Relaxed structures from a DFT study of these cases, among others:
- tricarbonyl(1,3-cyclohexadiene)ruthenium adsorbed on a full inhibitor layer of ethanol (bound by EtOH → C2H5O* + ½ H2; 5.7 per nm²) on bare Ru(0001)
- the reaction Ru(chd)(CO)3 → Ru(chd)(CO)2* + CO* (Ru(chd)(CO)3 = tricarbonyl(1,3-cyclohexadiene)ruthenium) at a full inhibitor layer of ethanol (bound by EtOH → C2H5O* + ½ H2; 5.7 per nm²) on bare Ru(0001)
- the reaction Ru(chd)(CO)3 → C9H7O3Ru* + H* (by C-H scission; Ru(chd)(CO)3 = tricarbonyl(1,3-cyclohexadiene)ruthenium) at a full inhibitor layer of ethanol (bound by EtOH → C2H5O* + ½ H2; 5.7 per nm²) on bare Ru(0001)
- the reaction [C2H5O]* + Ru(chd)(CO)3 → [C2H5O]Ru(chd)(CO)2* + CO (Ru(chd)(CO)3 = tricarbonyl(1,3-cyclohexadiene)ruthenium) at a full inhibitor layer of ethanol (bound by EtOH → C2H5O* + ½ H2; 5.7 per nm²) on bare Ru(0001)
- tricarbonyl(1,3-cyclohexadiene)ruthenium adsorbed on a full inhibitor layer of ethanol (bound by EtOH → C2H5O* + ½ H2; 5.7 per nm²), less one molecule per cell, on bare Ru(0001)
- the reaction Ru(chd)(CO)3 → C9H7O3Ru* + H* (by C-H scission; Ru(chd)(CO)3 = tricarbonyl(1,3-cyclohexadiene)ruthenium) at a full inhibitor layer of ethanol (bound by EtOH → C2H5O* + ½ H2; 5.7 per nm²), less one molecule per cell, on bare Ru(0001)
- the reaction Ru(chd)(CO)3 → Ru(chd)(CO)2* + CO* (Ru(chd)(CO)3 = tricarbonyl(1,3-cyclohexadiene)ruthenium) at a full inhibitor layer of ethanol (bound by EtOH → C2H5O* + ½ H2; 5.7 per nm²), less one molecule per cell, on bare Ru(0001)
- the reaction Ru(chd)(CO)3 → Ru(chd)(CO)3* (between the inhibitors; Ru(chd)(CO)3 = tricarbonyl(1,3-cyclohexadiene)ruthenium) at a full inhibitor layer of ethanol (bound by EtOH → C2H5O* + ½ H2; 5.7 per nm²), less one molecule per cell, on bare Ru(0001)

They can include metastable forms and reference structures, such as a clean host or a free molecule. Learned potentials proposed many of the starting structures, and made any amorphous part.

A slab (C16H40O8Ru100), relaxed in r2SCAN+rVV10 with the first 50 atoms held:
164
Lattice="13.485 0 0 -6.7425 11.6784 0 0 0 25" pbc="T T F"
Ru 0 1.557 6
Ru 2.697 1.557 6
Ru 5.394 1.557 6
Ru 8.091 1.557 6
Ru 10.788 1.557 6
Ru -1.349 3.893 6
Ru 1.348 3.893 6
Ru 4.045 3.893 6
Ru 6.742 3.893 6
Ru 9.439 3.893 6
Ru -2.697 6.229 6
Ru 0 6.229 6
Ru 2.697 6.229 6
Ru 5.394 6.229 6
Ru 8.091 6.229 6
Ru -4.046 8.564 6
Ru -1.349 8.564 6
Ru 1.348 8.564 6
Ru 4.045 8.564 6
Ru 6.742 8.564 6
Ru -5.394 10.9 6
Ru -2.697 10.9 6
Ru 0 10.9 6
Ru 2.697 10.9 6
Ru 5.394 10.9 6
Ru 1.348 0.779 8.126
Ru 4.045 0.779 8.126
Ru 6.742 0.779 8.126
Ru 9.439 0.779 8.126
Ru 12.136 0.779 8.126
Ru 0 3.114 8.126
Ru 2.697 3.114 8.126
Ru 5.394 3.114 8.126
Ru 8.091 3.114 8.126
Ru 10.788 3.114 8.126
Ru -1.349 5.45 8.126
Ru 1.348 5.45 8.126
Ru 4.045 5.45 8.126
Ru 6.742 5.45 8.126
Ru 9.439 5.45 8.126
Ru -2.697 7.786 8.126
Ru 0 7.786 8.126
Ru 2.697 7.786 8.126
Ru 5.394 7.786 8.126
Ru 8.091 7.786 8.126
Ru -4.046 10.121 8.126
Ru -1.349 10.121 8.126
Ru 1.348 10.121 8.126
Ru 4.045 10.121 8.126
Ru 6.742 10.121 8.126
Ru 5.389 1.545 10.242
Ru 2.682 1.559 10.24
Ru 10.766 1.563 10.247
Ru -1.357 3.906 10.245
Ru 6.736 3.907 10.23
Ru 0.002 6.226 10.223
Ru 8.098 6.23 10.245
Ru -4.05 8.554 10.231
Ru -1.334 8.564 10.244
Ru 2.7 10.889 10.222
Ru 0.024 1.545 10.257
Ru 8.091 1.554 10.253
Ru 1.358 3.894 10.286
Ru 4.04 3.903 10.257
Ru 9.434 3.904 10.272
Ru -2.7 6.212 10.278
Ru 2.705 6.218 10.259
Ru 5.386 6.225 10.263
Ru 1.343 8.57 10.26
Ru 4.063 8.561 10.254
Ru 6.738 8.562 10.251
Ru -5.405 10.911 10.274
Ru -2.684 10.915 10.255
Ru 0.005 10.892 10.283
Ru 5.397 10.883 10.282
Ru 9.43 0.725 12.294
Ru 4.026 0.803 12.302
Ru 6.698 0.81 12.307
Ru 12.111 0.832 12.268
Ru -0.062 3.111 12.302
Ru 2.713 3.125 12.317
Ru 5.442 3.114 12.291
Ru 8.06 3.077 12.276
Ru 10.824 3.109 12.292
Ru -1.322 5.473 12.312
Ru 1.351 5.463 12.323
Ru 4.036 5.452 12.305
Ru 6.792 5.494 12.33
Ru 9.388 5.451 12.341
Ru -2.698 7.83 12.284
Ru 0.027 7.756 12.313
Ru 2.748 7.753 12.286
Ru 5.382 7.792 12.302
Ru 8.066 7.806 12.284
Ru -3.998 10.078 12.277
Ru -1.362 10.09 12.314
Ru 1.377 10.117 12.319
Ru 4.016 10.096 12.317
Ru 6.775 10.143 12.335
Ru 1.316 0.734 12.477
O 2.766 1.64 13.827
O 6.691 2.37 13.88
O 12.059 2.459 13.912
O 0.017 6.211 13.852
O -2.611 9.256 13.876
O 2.732 10.818 13.87
O 8.077 5.393 14.054
O -6.143 11.046 14.123
H 8.416 7.417 14.498
H 12.311 0.173 14.857
H 9.673 3.217 15.008
C 8.132 6.451 14.989
H 5.8 10.124 15.106
C 6.319 11.091 15.117
H 4.841 3.767 15.2
H 10.026 1.514 15.332
C 2.767 1.769 15.25
C 6.535 2.441 15.293
C 11.764 2.783 15.267
H 0.958 2.912 15.299
H 2.426 3.893 15.265
C 0.118 6.174 15.274
H 2.206 6.683 15.324
H -1.254 8.723 15.31
C -2.276 9.12 15.25
H 0.602 10.296 15.342
C 2.735 10.504 15.262
H -1.474 3.839 15.428
H 7.132 6.612 15.414
H 1.11 8.067 15.42
H 2.978 9.439 15.359
H -1.747 11.183 15.424
H 6.385 4.575 15.45
H 5.991 1.544 15.616
H 3.809 1.836 15.574
C 10.307 2.538 15.588
H 0.268 5.131 15.57
H -3.355 5.978 15.616
H 2.337 0.854 15.655
H 7.534 2.41 15.745
C 1.98 2.982 15.677
C 5.804 3.695 15.715
H -0.839 6.515 15.686
C 1.261 7.036 15.748
H -2.956 8.39 15.699
H 3.538 11.076 15.741
H 7.933 0.217 15.803
H -1.075 2.178 15.914
C -2.38 10.455 15.941
H -3.41 10.807 15.903
C 1.396 10.827 15.877
C 9.142 6.116 16.066
C 6.879 11.347 16.502
H 0.541 0.677 16.602
H 8.856 5.184 16.56
H 10.121 2.702 16.654
H -5.816 10.628 16.734
H 1.954 3.056 16.768
H 5.628 3.685 16.795
H 9.195 6.905 16.82
H 1.331 7.017 16.839
H 1.377 10.534 16.93
H -2.064 10.383 16.985
H 6.083 11.231 17.244

A slab (C25H48O11Ru101), relaxed in r2SCAN+rVV10 with the first 50 atoms held:
185
Lattice="13.485 0 0 -6.7425 11.6784 0 0 0 30" pbc="T T F"
Ru 0 1.557 6
Ru 2.697 1.557 6
Ru 5.394 1.557 6
Ru 8.091 1.557 6
Ru 10.788 1.557 6
Ru -1.349 3.893 6
Ru 1.348 3.893 6
Ru 4.045 3.893 6
Ru 6.742 3.893 6
Ru 9.439 3.893 6
Ru -2.697 6.229 6
Ru 0 6.229 6
Ru 2.697 6.229 6
Ru 5.394 6.229 6
Ru 8.091 6.229 6
Ru -4.046 8.564 6
Ru -1.349 8.564 6
Ru 1.348 8.564 6
Ru 4.045 8.564 6
Ru 6.742 8.564 6
Ru -5.394 10.9 6
Ru -2.697 10.9 6
Ru 0 10.9 6
Ru 2.697 10.9 6
Ru 5.394 10.9 6
Ru 1.348 0.779 8.126
Ru 4.045 0.779 8.126
Ru 6.742 0.779 8.126
Ru 9.439 0.779 8.126
Ru 12.136 0.779 8.126
Ru 0 3.114 8.126
Ru 2.697 3.114 8.126
Ru 5.394 3.114 8.126
Ru 8.091 3.114 8.126
Ru 10.788 3.114 8.126
Ru -1.349 5.45 8.126
Ru 1.348 5.45 8.126
Ru 4.045 5.45 8.126
Ru 6.742 5.45 8.126
Ru 9.439 5.45 8.126
Ru -2.697 7.786 8.126
Ru 0 7.786 8.126
Ru 2.697 7.786 8.126
Ru 5.394 7.786 8.126
Ru 8.091 7.786 8.126
Ru -4.046 10.121 8.126
Ru -1.349 10.121 8.126
Ru 1.348 10.121 8.126
Ru 4.045 10.121 8.126
Ru 6.742 10.121 8.126
Ru 0.018 1.55 10.229
Ru 2.68 1.551 10.24
Ru 10.775 1.56 10.246
Ru -1.355 3.903 10.239
Ru 4.049 3.911 10.248
Ru 9.445 3.891 10.248
Ru 0.006 6.231 10.221
Ru 8.1 6.235 10.232
Ru -4.036 8.562 10.224
Ru -1.334 8.563 10.246
Ru 2.698 10.891 10.222
Ru 5.404 1.54 10.252
Ru 8.093 1.553 10.264
Ru 1.354 3.902 10.261
Ru 6.732 3.881 10.253
Ru -2.69 6.223 10.268
Ru 2.71 6.224 10.253
Ru 5.384 6.242 10.295
Ru 1.345 8.582 10.267
Ru 4.063 8.556 10.259
Ru 6.724 8.555 10.261
Ru -5.387 10.904 10.262
Ru -2.69 10.91 10.252
Ru -0.003 10.9 10.29
Ru 5.392 10.883 10.258
Ru 1.32 0.715 12.348
Ru 9.439 0.746 12.29
Ru 4.004 0.833 12.302
Ru 6.754 0.84 12.344
Ru 12.132 0.823 12.27
Ru -0.03 3.09 12.271
Ru 2.727 3.092 12.28
Ru 5.358 3.1 12.285
Ru 10.849 3.106 12.301
Ru 8.117 3.157 12.291
Ru 6.796 5.407 12.283
Ru 9.443 5.423 12.295
Ru -1.315 5.483 12.3
Ru 1.332 5.463 12.292
Ru -2.702 7.842 12.289
Ru 0.029 7.76 12.303
Ru 2.683 7.763 12.296
Ru 8.124 7.798 12.252
Ru -3.977 10.096 12.282
Ru -1.353 10.097 12.315
Ru 1.352 10.124 12.329
Ru 6.714 10.129 12.284
Ru 4.001 10.182 12.336
Ru 4.016 5.459 12.397
Ru 5.463 7.723 12.651
H 4.037 8.613 13.305
O -1.312 2.379 13.843
O 3.791 2.28 13.912
O 8.166 4.611 13.865
O -0.088 6.278 13.861
O -2.77 9.247 13.925
O 2.671 10.816 13.882
C 6.658 7.599 14.171
O 1.085 0.509 14.322
O 6.891 1.391 14.255
O 7.87 7.809 14.334
H 6.642 10.45 14.266
C 4.027 5.547 14.478
H 1.282 2.699 14.749
H 2.605 7.13 14.743
H -5.099 10.238 14.652
H 5.738 4.198 14.801
C -5.939 10.929 14.804
H 5.102 0.622 14.928
H 10.486 4.602 15.1
H -0.397 8.574 15.129
C 6.154 0.688 15.223
H 2.25 4.1 15.203
C -0.434 6.433 15.241
H 2.923 9.237 15.161
C 3.008 10.327 15.188
C 3.291 2.222 15.257
C -1.28 2.474 15.266
C 8.366 4.388 15.262
C 5.004 4.847 15.27
H -1.519 6.324 15.322
C 3.233 6.423 15.29
C -3.041 8.927 15.301
H 4.067 10.554 15.346
H -0.229 11.332 15.269
H 10.071 2.258 15.392
C 2.051 3.056 15.429
H 8.323 3.309 15.44
H -4.089 8.652 15.384
H 3.063 1.181 15.489
H -1.188 3.535 15.527
H -0.383 1.953 15.605
H 9.632 6.086 15.554
H -2.458 8.043 15.559
H 10.984 0.779 15.668
C 9.668 5.005 15.703
Ru 5.381 6.968 15.658
H 7.529 4.846 15.792
H 0.023 5.606 15.793
C 0.005 7.78 15.767
H 1.087 7.88 15.774
C 10.971 1.85 15.855
H 4.088 2.568 15.917
H -3.238 10.971 15.939
H 8.751 0.306 16.074
C -2.725 10.058 16.245
H -1.656 10.261 16.294
H 1.17 10.446 16.31
C 2.148 10.924 16.269
C -6.321 10.955 16.276
H 6.205 11.449 16.438
H 6 2.416 16.496
H 1.678 2.967 16.454
C 6.273 1.363 16.578
H 1.752 5.539 16.593
C 4.994 5.072 16.687
C 2.708 6.062 16.674
C 6.941 6.996 16.701
C 4.826 8.42 16.725
H 7.103 9.94 16.67
H 9.861 4.8 16.759
H -0.362 7.927 16.787
H -5.551 11.498 16.83
H 10.925 2.014 16.934
H 7.29 1.316 16.968
H 5.815 4.63 17.248
H 2.503 6.983 17.223
H -3.074 9.79 17.246
H 2.633 10.802 17.238
H 5.605 0.891 17.304
O 7.826 7.035 17.436
C 3.705 5.201 17.451
O 4.479 9.16 17.541
H 3.298 4.196 17.626
H 3.903 5.627 18.436

A slab (C25H48O11Ru101), relaxed in r2SCAN+rVV10 with the first 50 atoms held:
185
Lattice="13.485 0 0 -6.7425 11.6784 0 0 0 30" pbc="T T F"
Ru 0 1.557 6
Ru 2.697 1.557 6
Ru 5.394 1.557 6
Ru 8.091 1.557 6
Ru 10.788 1.557 6
Ru -1.349 3.893 6
Ru 1.348 3.893 6
Ru 4.045 3.893 6
Ru 6.742 3.893 6
Ru 9.439 3.893 6
Ru -2.697 6.229 6
Ru 0 6.229 6
Ru 2.697 6.229 6
Ru 5.394 6.229 6
Ru 8.091 6.229 6
Ru -4.046 8.564 6
Ru -1.349 8.564 6
Ru 1.348 8.564 6
Ru 4.045 8.564 6
Ru 6.742 8.564 6
Ru -5.394 10.9 6
Ru -2.697 10.9 6
Ru 0 10.9 6
Ru 2.697 10.9 6
Ru 5.394 10.9 6
Ru 1.348 0.779 8.126
Ru 4.045 0.779 8.126
Ru 6.742 0.779 8.126
Ru 9.439 0.779 8.126
Ru 12.136 0.779 8.126
Ru 0 3.114 8.126
Ru 2.697 3.114 8.126
Ru 5.394 3.114 8.126
Ru 8.091 3.114 8.126
Ru 10.788 3.114 8.126
Ru -1.349 5.45 8.126
Ru 1.348 5.45 8.126
Ru 4.045 5.45 8.126
Ru 6.742 5.45 8.126
Ru 9.439 5.45 8.126
Ru -2.697 7.786 8.126
Ru 0 7.786 8.126
Ru 2.697 7.786 8.126
Ru 5.394 7.786 8.126
Ru 8.091 7.786 8.126
Ru -4.046 10.121 8.126
Ru -1.349 10.121 8.126
Ru 1.348 10.121 8.126
Ru 4.045 10.121 8.126
Ru 6.742 10.121 8.126
Ru 0.022 1.542 10.246
Ru 5.397 1.541 10.244
Ru 2.687 1.561 10.228
Ru -1.359 3.904 10.237
Ru 6.732 3.891 10.23
Ru 9.445 3.896 10.239
Ru 0.004 6.226 10.222
Ru 8.095 6.238 10.232
Ru -4.043 8.561 10.223
Ru -1.333 8.561 10.245
Ru -2.692 10.911 10.247
Ru 2.691 10.893 10.209
Ru 8.093 1.552 10.257
Ru 10.773 1.563 10.252
Ru 1.36 3.895 10.271
Ru 4.052 3.91 10.279
Ru -2.691 6.225 10.266
Ru 2.709 6.225 10.261
Ru 5.383 6.241 10.296
Ru 1.347 8.573 10.27
Ru 4.062 8.555 10.265
Ru 6.726 8.567 10.274
Ru -5.401 10.911 10.267
Ru -0.001 10.89 10.277
Ru 5.391 10.881 10.261
Ru 9.423 0.734 12.283
Ru 4.008 0.794 12.276
Ru 6.716 0.85 12.306
Ru 12.106 0.83 12.27
Ru 5.424 3.046 12.31
Ru -0.049 3.113 12.282
Ru 2.697 3.09 12.289
Ru 10.837 3.116 12.294
Ru 8.123 3.154 12.266
Ru 6.797 5.407 12.288
Ru 9.435 5.425 12.286
Ru -1.319 5.479 12.296
Ru 1.329 5.454 12.296
Ru -2.704 7.841 12.285
Ru 0.018 7.757 12.307
Ru 2.712 7.765 12.29
Ru 8.124 7.791 12.266
Ru -3.98 10.067 12.283
Ru -1.35 10.096 12.303
Ru 1.354 10.123 12.319
Ru 3.97 10.153 12.314
Ru 6.757 10.226 12.328
Ru 3.999 5.446 12.402
Ru 1.349 0.734 12.478
Ru 5.414 7.724 12.622
H 5.311 9.396 13.315
O 2.77 1.695 13.86
O 12.07 2.389 13.868
O 8.143 4.64 13.855
O -0.103 6.25 13.858
O -2.786 9.258 13.922
O 2.643 10.776 13.875
O 6.381 1.949 14.064
C 6.611 7.411 14.132
O -6.467 11.426 14.052
O 7.82 7.627 14.337
C 3.941 5.482 14.484
H 2.465 7.017 14.737
H 5.694 4.194 14.819
H 4.826 0.853 14.888
H 6.41 0.131 14.999
H 9.692 2.417 14.996
H 0.69 2.56 15.047
H 1.76 3.957 15.033
C 5.879 1.083 15.08
H -0.437 8.483 15.142
H 2.872 9.174 15.117
H 7.431 9.724 15.126
H -4.771 10.93 15.103
C 2.742 2.067 15.241
H 10.39 4.678 15.163
C -0.5 6.36 15.227
C 2.827 10.265 15.195
C -5.855 10.797 15.179
H 10.4 0.841 15.3
C 11.824 2.414 15.27
C 8.26 4.562 15.273
C 4.94 4.819 15.283
H -1.588 6.264 15.263
C 3.115 6.332 15.287
C -3.039 8.966 15.303
H -4.111 8.821 15.435
H 3.69 2.563 15.465
C 1.581 2.986 15.499
H 9.589 6.211 15.535
H -2.561 8.014 15.538
H 3.81 10.603 15.535
C 10.45 1.889 15.578
H -1.521 3.442 15.622
H 8.138 3.516 15.563
Ru 5.26 6.955 15.644
H 7.432 5.124 15.704
C 9.575 5.138 15.726
H 2.674 1.155 15.843
H -0.915 1.783 15.755
H -0.075 5.51 15.77
C -0.071 7.688 15.798
H 0.777 10.306 15.804
H 1.009 7.78 15.856
H -2.991 11.005 16.021
H -1.443 10.17 16.121
C 1.738 10.696 16.139
H 8.417 0.104 16.195
C -2.52 10.044 16.224
C 6.068 1.648 16.471
H 6.013 11.23 16.535
C -6.385 11.327 16.493
H 10.225 1.987 16.644
H 5.495 2.562 16.621
H 1.412 3.118 16.572
H 1.658 5.442 16.611
H 0.624 0.693 16.658
H 7.12 1.87 16.661
C 4.925 5.07 16.696
C 2.61 5.972 16.679
C 6.783 7.095 16.724
C 4.68 8.426 16.675
H 9.732 4.966 16.795
H -0.487 7.833 16.799
H 1.943 10.306 17.139
H 5.74 0.911 17.211
H 2.402 6.894 17.226
H 5.767 4.675 17.261
H -2.738 9.769 17.26
H -5.967 10.736 17.314
C 3.627 5.133 17.451
O 7.654 7.196 17.469
O 4.34 9.176 17.488
H 3.256 4.108 17.6
H 3.794 5.544 18.449

A slab (C16H40O8Ru100), relaxed in r2SCAN+rVV10 with the first 50 atoms held:
164
Lattice="13.485 0 0 -6.7425 11.6784 0 0 0 25" pbc="T T F"
Ru 0 1.557 6
Ru 2.697 1.557 6
Ru 5.394 1.557 6
Ru 8.091 1.557 6
Ru 10.788 1.557 6
Ru -1.349 3.893 6
Ru 1.348 3.893 6
Ru 4.045 3.893 6
Ru 6.742 3.893 6
Ru 9.439 3.893 6
Ru -2.697 6.229 6
Ru 0 6.229 6
Ru 2.697 6.229 6
Ru 5.394 6.229 6
Ru 8.091 6.229 6
Ru -4.046 8.564 6
Ru -1.349 8.564 6
Ru 1.348 8.564 6
Ru 4.045 8.564 6
Ru 6.742 8.564 6
Ru -5.394 10.9 6
Ru -2.697 10.9 6
Ru 0 10.9 6
Ru 2.697 10.9 6
Ru 5.394 10.9 6
Ru 1.348 0.779 8.126
Ru 4.045 0.779 8.126
Ru 6.742 0.779 8.126
Ru 9.439 0.779 8.126
Ru 12.136 0.779 8.126
Ru 0 3.114 8.126
Ru 2.697 3.114 8.126
Ru 5.394 3.114 8.126
Ru 8.091 3.114 8.126
Ru 10.788 3.114 8.126
Ru -1.349 5.45 8.126
Ru 1.348 5.45 8.126
Ru 4.045 5.45 8.126
Ru 6.742 5.45 8.126
Ru 9.439 5.45 8.126
Ru -2.697 7.786 8.126
Ru 0 7.786 8.126
Ru 2.697 7.786 8.126
Ru 5.394 7.786 8.126
Ru 8.091 7.786 8.126
Ru -4.046 10.121 8.126
Ru -1.349 10.121 8.126
Ru 1.348 10.121 8.126
Ru 4.045 10.121 8.126
Ru 6.742 10.121 8.126
Ru 5.389 1.544 10.243
Ru 2.685 1.558 10.233
Ru -1.358 3.906 10.246
Ru 6.735 3.907 10.233
Ru 0.002 6.226 10.224
Ru 8.097 6.231 10.245
Ru -4.051 8.554 10.232
Ru -1.335 8.563 10.245
Ru 2.696 10.888 10.222
Ru 0.023 1.542 10.255
Ru 8.092 1.554 10.253
Ru 10.769 1.563 10.253
Ru 1.358 3.893 10.285
Ru 4.041 3.903 10.259
Ru 9.434 3.904 10.273
Ru -2.699 6.216 10.28
Ru 2.705 6.217 10.261
Ru 5.386 6.225 10.265
Ru 1.343 8.571 10.264
Ru 4.062 8.559 10.251
Ru 6.739 8.563 10.252
Ru -5.403 10.911 10.275
Ru -2.685 10.916 10.251
Ru 0.006 10.891 10.284
Ru 5.395 10.884 10.265
Ru 9.431 0.721 12.294
Ru 4.019 0.805 12.302
Ru 6.705 0.812 12.308
Ru 12.106 0.827 12.272
Ru -0.058 3.108 12.298
Ru 2.711 3.112 12.31
Ru 5.441 3.113 12.294
Ru 8.06 3.077 12.276
Ru 10.822 3.114 12.296
Ru -1.323 5.471 12.314
Ru 1.348 5.46 12.322
Ru 4.038 5.454 12.308
Ru 6.791 5.495 12.336
Ru 9.389 5.45 12.336
Ru -2.703 7.83 12.287
Ru 0.025 7.754 12.316
Ru 2.748 7.753 12.287
Ru 5.384 7.793 12.3
Ru 8.061 7.812 12.285
Ru -3.99 10.075 12.28
Ru -1.361 10.088 12.309
Ru 1.373 10.116 12.328
Ru 4.018 10.102 12.305
Ru 6.744 10.162 12.328
Ru 1.34 0.73 12.482
O 2.77 1.655 13.86
O 6.701 2.355 13.874
O 12.062 2.395 13.887
O 0.011 6.206 13.851
O -2.652 9.301 13.88
O 2.776 10.815 13.868
O 8.102 5.392 14.058
O -6.428 11.278 14.068
H 8.358 7.437 14.456
C 8.189 6.457 14.978
H 9.873 1.545 15.128
H 9.795 3.307 15.091
H 7.5 9.543 15.085
H -4.714 10.76 15.106
H 2.326 3.971 15.172
C 3.003 10.532 15.249
C -5.801 10.62 15.167
H -1.023 10.888 15.187
C 2.8 1.88 15.271
C 6.573 2.381 15.292
C 11.788 2.513 15.278
H 0.922 2.902 15.306
H 4.982 3.837 15.263
C 0.106 6.165 15.272
H 2.216 6.58 15.338
C -2.396 9.253 15.276
H 3.317 9.484 15.327
H -3.216 6.152 15.39
H 1.183 8.013 15.398
H 6.586 4.508 15.539
H 7.228 6.562 15.5
H -1.647 8.472 15.452
H 5.979 1.508 15.591
H 3.842 2.038 15.555
C 10.302 2.455 15.553
C 1.946 3.062 15.649
H -1.289 3.469 15.629
H 0.208 5.117 15.569
H 3.838 11.159 15.584
H 7.575 2.271 15.721
H -0.837 6.544 15.684
C 1.284 6.982 15.747
H 0.946 10.151 15.688
H -2.657 11.356 15.653
H 2.446 0.974 15.767
H 12.316 1.702 15.792
C 5.937 3.666 15.77
H -3.321 8.959 15.786
C -1.895 10.587 15.774
C 9.327 6.211 15.946
H 8.177 0.146 15.967
C 1.754 10.785 16.055
H 9.172 5.262 16.465
H 6.056 10.942 16.533
C -6.355 11.131 16.481
H 0.552 0.526 16.596
H 10.113 2.465 16.632
H 1.943 3.198 16.735
H 9.396 7.008 16.689
H 5.764 3.622 16.849
H 1.341 6.978 16.838
H -1.616 10.529 16.83
H 1.927 10.558 17.11
H -5.873 10.617 17.317

A slab (C25H48O11Ru101), relaxed in r2SCAN+rVV10 with the first 50 atoms held:
185
Lattice="13.485 0 0 -6.7425 11.6784 0 0 0 30" pbc="T T F"
Ru 0 1.557 6
Ru 2.697 1.557 6
Ru 5.394 1.557 6
Ru 8.091 1.557 6
Ru 10.788 1.557 6
Ru -1.349 3.893 6
Ru 1.348 3.893 6
Ru 4.045 3.893 6
Ru 6.742 3.893 6
Ru 9.439 3.893 6
Ru -2.697 6.229 6
Ru 0 6.229 6
Ru 2.697 6.229 6
Ru 5.394 6.229 6
Ru 8.091 6.229 6
Ru -4.046 8.564 6
Ru -1.349 8.564 6
Ru 1.348 8.564 6
Ru 4.045 8.564 6
Ru 6.742 8.564 6
Ru -5.394 10.9 6
Ru -2.697 10.9 6
Ru 0 10.9 6
Ru 2.697 10.9 6
Ru 5.394 10.9 6
Ru 1.348 0.779 8.126
Ru 4.045 0.779 8.126
Ru 6.742 0.779 8.126
Ru 9.439 0.779 8.126
Ru 12.136 0.779 8.126
Ru 0 3.114 8.126
Ru 2.697 3.114 8.126
Ru 5.394 3.114 8.126
Ru 8.091 3.114 8.126
Ru 10.788 3.114 8.126
Ru -1.349 5.45 8.126
Ru 1.348 5.45 8.126
Ru 4.045 5.45 8.126
Ru 6.742 5.45 8.126
Ru 9.439 5.45 8.126
Ru -2.697 7.786 8.126
Ru 0 7.786 8.126
Ru 2.697 7.786 8.126
Ru 5.394 7.786 8.126
Ru 8.091 7.786 8.126
Ru -4.046 10.121 8.126
Ru -1.349 10.121 8.126
Ru 1.348 10.121 8.126
Ru 4.045 10.121 8.126
Ru 6.742 10.121 8.126
Ru 0.017 1.547 10.236
Ru 2.695 1.551 10.248
Ru 10.782 1.556 10.229
Ru 1.346 3.885 10.243
Ru 4.06 3.893 10.249
Ru 6.729 3.899 10.237
Ru 0.003 6.226 10.247
Ru 2.698 6.228 10.232
Ru 8.095 6.231 10.238
Ru -4.047 8.562 10.234
Ru 1.34 8.57 10.245
Ru 2.702 10.878 10.206
Ru 8.101 1.548 10.264
Ru 5.395 1.558 10.257
Ru -1.35 3.914 10.257
Ru 9.454 3.897 10.254
Ru -2.684 6.22 10.274
Ru 5.381 6.237 10.282
Ru -1.339 8.567 10.254
Ru 4.048 8.587 10.251
Ru 6.734 8.566 10.257
Ru -5.392 10.906 10.263
Ru -2.699 10.894 10.255
Ru 0.012 10.905 10.262
Ru 5.379 10.889 10.269
Ru 1.377 0.779 12.339
Ru 4.023 0.776 12.275
Ru 6.707 0.846 12.344
Ru 9.446 0.791 12.341
Ru 12.136 0.821 12.272
Ru -0.035 3.087 12.29
Ru 2.717 3.14 12.292
Ru 5.43 3.065 12.323
Ru 10.85 3.108 12.306
Ru 8.117 3.164 12.274
Ru 1.401 5.386 12.291
Ru 4.059 5.419 12.303
Ru 9.417 5.433 12.301
Ru 6.787 5.46 12.309
Ru -0.007 7.725 12.308
Ru -2.736 7.843 12.292
Ru 5.42 7.785 12.301
Ru 8.049 7.797 12.266
Ru -4.035 10.041 12.323
Ru -1.321 10.139 12.309
Ru 1.336 10.096 12.341
Ru 6.749 10.12 12.282
Ru -1.313 5.505 12.352
Ru 2.71 7.775 12.416
Ru 4.086 10.115 12.435
O 12.166 2.273 13.84
O 2.579 4.532 13.886
O 8.091 4.804 13.872
O 6.241 2.169 14.026
O -0.449 6.501 14.027
O -3.323 8.889 14.043
C 0.496 10.517 14.127
C 2.782 7.498 14.234
O 1.372 0.901 14.319
C 9.162 1.1 14.317
H 3.393 0.486 14.485
O 4.347 10.192 14.491
O -0.651 10.282 14.507
H 8.254 8.324 14.644
H 5.432 8.427 14.556
Ru 2.344 10.819 14.642
H 7.047 10.276 14.656
H -3.975 7.091 14.807
C -4.173 8.161 14.927
H -4.419 10.855 14.911
C 2.415 0.268 14.985
H 4.43 2.102 15.001
O 9.11 2.068 15.01
H -1.419 8.017 15.034
H 5.461 0.687 15.232
C 5.463 1.78 15.163
H 1.462 3.369 15.158
C 1.988 4.331 15.184
C -1.146 6.971 15.191
C 5.194 9.312 15.19
C 12.191 2.178 15.272
C 8.023 4.911 15.296
H 1.257 5.127 15.326
H 5.922 5.371 15.307
H -2.07 6.39 15.293
H 6.96 6.793 15.374
O 2.839 7.286 15.375
H -0.286 1.851 15.542
H -0.966 4.275 15.477
H 11.476 1.405 15.568
H 10.817 3.788 15.596
C 6.46 10.038 15.558
H 7.942 3.9 15.687
H 8.971 5.33 15.655
C 6.853 5.765 15.726
C -1.646 3.516 15.865
H 6.228 10.995 16.03
H 4.674 8.915 16.063
H 3.75 3.558 16.153
H 7.079 9.442 16.23
C 3.025 4.358 16.279
H 3.552 5.31 16.295
H 0.686 7.251 16.3
C 2.486 0.685 16.441
C 6 2.381 16.442
C -0.309 6.836 16.449
C -3.949 8.555 16.373
H 0.983 9.286 16.355
H 0.462 11.66 16.4
H 2.58 1.766 16.537
H 5.875 3.462 16.458
H 7.056 2.15 16.552
H -2.905 8.395 16.647
H -4.187 9.602 16.553
C 1.795 9.966 16.594
C 1.474 11.343 16.618
H -0.204 5.799 16.768
H 6.772 5.773 16.817
H 3.343 0.216 16.931
H 1.577 0.374 16.964
H -1.562 3.486 16.955
H -4.575 7.939 17.025
H 2.533 4.22 17.247
H 5.459 1.963 17.296
H -0.791 7.387 17.262
H 3.185 8.484 17.348
C 9.02 0.564 17.443
H 4.69 10.381 17.435
H 8.741 1.609 17.482
C 2.744 9.435 17.645
C 10.08 0.149 18.149
C 3.823 10.418 18.104
H 2.106 9.204 18.511
H 10.642 0.863 18.744
H 4.205 10.115 19.083
